Relaxed structures: P63/mmc Mg(0001) on P63/mmc BN(0001)

7 cells of Mg(0001) on 12 of BN(0001), with [5-4-10] along [1-100]; the film is strained by +4.3% and +4.3% in the plane and −2.1% along its normal. The learned potential PET-MAD placed the film on the substrate, for up to three pairs of terminations. DFT then relaxed up to 6 Å on each side of the interface, with the rest of the substrate held and the rest of the film rigid, and the same atoms of each slab alone.

The interface (B72Mg35N72), relaxed in r2SCAN+rVV10:
179
Lattice="0 8.6682 0 -7.5069 -4.3341 0 0 0 44.8" pbc="T T F"
B -7.49 -2.889 7.051
N -7.49 -1.444 7.05
N -4.988 -1.444 7.05
B -6.239 -0.722 7.051
B -3.737 -0.722 7.051
N -6.239 0.723 7.05
N -3.737 0.723 7.05
N -1.235 0.723 7.05
B -7.49 1.445 7.051
B -4.988 1.445 7.051
B -2.486 1.445 7.051
N -7.49 2.89 7.05
N -4.988 2.89 7.05
N -2.486 2.89 7.05
B -6.239 3.612 7.051
B -3.737 3.612 7.051
B -1.234 3.612 7.051
N -6.239 5.057 7.05
N -3.737 5.057 7.05
N -1.235 5.057 7.05
B -4.988 5.779 7.051
B -2.486 5.779 7.051
N -2.486 7.224 7.05
B -1.234 7.946 7.051
B -5.014 -1.454 10.374
N -6.266 -0.732 10.374
N -3.763 -0.732 10.374
B -6.265 0.713 10.374
B -3.763 0.713 10.374
B -1.261 0.713 10.374
N -5.014 1.436 10.374
N -2.512 1.436 10.374
N -0.01 1.436 10.374
B -5.014 2.88 10.374
B -2.512 2.88 10.374
B -0.01 2.88 10.374
N -6.266 3.603 10.374
N -3.763 3.603 10.374
N -1.261 3.603 10.374
B -6.265 5.047 10.374
B -3.763 5.047 10.374
B -1.261 5.047 10.374
N -5.014 5.77 10.374
N -2.512 5.77 10.374
N -0.01 5.77 10.374
B -2.512 7.214 10.374
B -0.01 7.214 10.374
N -1.261 7.937 10.374
N -6.256 -3.612 13.742
B -5.005 -2.889 13.742
N -5.005 -1.445 13.742
N -2.502 -1.445 13.742
B -6.256 -0.722 13.742
B -3.753 -0.722 13.742
B -1.251 -0.722 13.742
N -6.256 0.722 13.742
N -3.753 0.722 13.742
N -1.251 0.722 13.742
B -5.005 1.445 13.742
B -2.502 1.445 13.742
B 0 1.445 13.742
N -5.005 2.889 13.742
N -2.502 2.889 13.742
N 0 2.889 13.742
B -6.256 3.612 13.742
B -3.753 3.612 13.742
B -1.251 3.612 13.742
N -3.753 5.056 13.742
N -1.251 5.056 13.742
B -2.502 5.779 13.742
B 0 5.779 13.742
N 0 7.223 13.742
B -6.256 -3.612 16.978
N -5.005 -2.889 16.978
B -5.005 -1.445 16.978
B -2.502 -1.445 16.978
N -6.256 -0.722 16.978
N -3.753 -0.722 16.978
N -1.251 -0.722 16.978
B -6.256 0.722 16.978
B -3.753 0.722 16.978
B -1.251 0.722 16.978
N -5.005 1.445 16.978
N -2.502 1.445 16.978
N 0 1.445 16.978
B -5.005 2.889 16.978
B -2.502 2.889 16.978
B 0 2.889 16.978
N -6.256 3.612 16.978
N -3.753 3.612 16.978
N -1.251 3.612 16.978
B -3.753 5.056 16.978
B -1.251 5.056 16.978
N -2.502 5.779 16.978
N 0 5.779 16.978
B 0 7.223 16.978
N -6.257 -3.603 20.311
B -5.006 -2.881 20.311
N -5.006 -1.436 20.311
N -2.503 -1.436 20.312
B -6.257 -0.714 20.312
B -3.755 -0.714 20.311
B -1.252 -0.714 20.312
N -6.257 0.731 20.312
N -3.755 0.731 20.311
N -1.252 0.731 20.311
B -5.006 1.454 20.311
B -2.503 1.453 20.311
B -0.001 1.454 20.312
N -5.006 2.898 20.311
N -2.503 2.898 20.312
N -0.001 2.898 20.312
B -6.257 3.621 20.311
B -3.755 3.621 20.311
B -1.252 3.62 20.312
N -3.754 5.065 20.312
N -1.252 5.065 20.313
B -2.503 5.788 20.312
B -0.001 5.787 20.312
N -0.001 7.232 20.312
B -6.263 -3.605 23.603
N -5.012 -2.883 23.605
B -5.011 -1.438 23.608
B -2.51 -1.437 23.619
N -6.262 -0.715 23.613
N -3.761 -0.715 23.609
N -1.259 -0.715 23.613
B -6.262 0.729 23.619
B -3.761 0.729 23.609
B -1.258 0.73 23.608
N -5.011 1.452 23.609
N -2.509 1.451 23.609
N -0.007 1.452 23.604
B -5.012 2.896 23.609
B -2.51 2.895 23.619
B -0.006 2.896 23.615
N -6.263 3.619 23.605
N -3.761 3.618 23.614
N -1.258 3.618 23.628
B -3.761 5.063 23.616
B -1.258 5.063 23.633
N -2.51 5.786 23.629
N -0.007 5.786 23.629
B -0.007 7.231 23.617
Mg -6.276 -3.594 27.501
Mg -5.204 -0.497 27.497
Mg -1.988 0.123 27.495
Mg -7.351 1.978 27.49
Mg -4.134 2.598 27.495
Mg -0.917 3.219 27.49
Mg -3.058 5.693 27.492
Mg -6.618 -1.736 30.09
Mg -3.399 -1.117 30.089
Mg -5.544 1.361 30.089
Mg -2.326 1.979 30.089
Mg -4.471 4.456 30.09
Mg -1.254 5.075 30.089
Mg -0.182 8.17 30.09
Mg -6.271 -3.592 32.626
Mg -5.199 -0.497 32.626
Mg -1.982 0.123 32.626
Mg -7.344 1.98 32.626
Mg -4.127 2.599 32.626
Mg -0.909 3.218 32.626
Mg -3.054 5.695 32.626
Mg -6.625 -1.738 35.187
Mg -3.408 -1.119 35.187
Mg -5.552 1.357 35.187
Mg -2.335 1.976 35.187
Mg -4.48 4.453 35.187
Mg -1.263 5.072 35.187
Mg -0.19 8.168 35.187
Mg -6.271 -3.594 37.749
Mg -5.199 -0.498 37.749
Mg -1.981 0.121 37.749
Mg -7.343 1.978 37.749
Mg -4.126 2.598 37.749
Mg -0.909 3.217 37.749
Mg -3.054 5.693 37.749

The strained slab of P63/mmc Mg(0001) alone (Mg35), relaxed in r2SCAN+rVV10:
35
Lattice="0 8.6682 0 -7.5069 -4.3341 0 0 0 24" pbc="T T F"
Mg -6.275 -3.595 6.899
Mg -5.202 -0.499 6.898
Mg -1.985 0.122 6.896
Mg -7.349 1.978 6.894
Mg -4.132 2.596 6.899
Mg -0.914 3.218 6.898
Mg -3.057 5.694 6.896
Mg -6.63 -1.737 9.449
Mg -3.412 -1.117 9.447
Mg -5.56 1.36 9.448
Mg -2.34 1.975 9.448
Mg -4.482 4.457 9.449
Mg -1.268 5.075 9.448
Mg -0.193 8.169 9.448
Mg -6.272 -3.593 11.984
Mg -5.199 -0.497 11.984
Mg -1.982 0.122 11.984
Mg -7.344 1.979 11.984
Mg -4.127 2.598 11.984
Mg -0.91 3.218 11.984
Mg -3.054 5.694 11.984
Mg -6.625 -1.739 14.544
Mg -3.408 -1.12 14.544
Mg -5.553 1.356 14.544
Mg -2.335 1.976 14.544
Mg -4.48 4.452 14.544
Mg -1.263 5.071 14.544
Mg -0.191 8.167 14.544
Mg -6.271 -3.595 17.106
Mg -5.199 -0.499 17.106
Mg -1.982 0.12 17.106
Mg -7.344 1.977 17.106
Mg -4.126 2.597 17.106
Mg -0.909 3.216 17.106
Mg -3.054 5.692 17.106
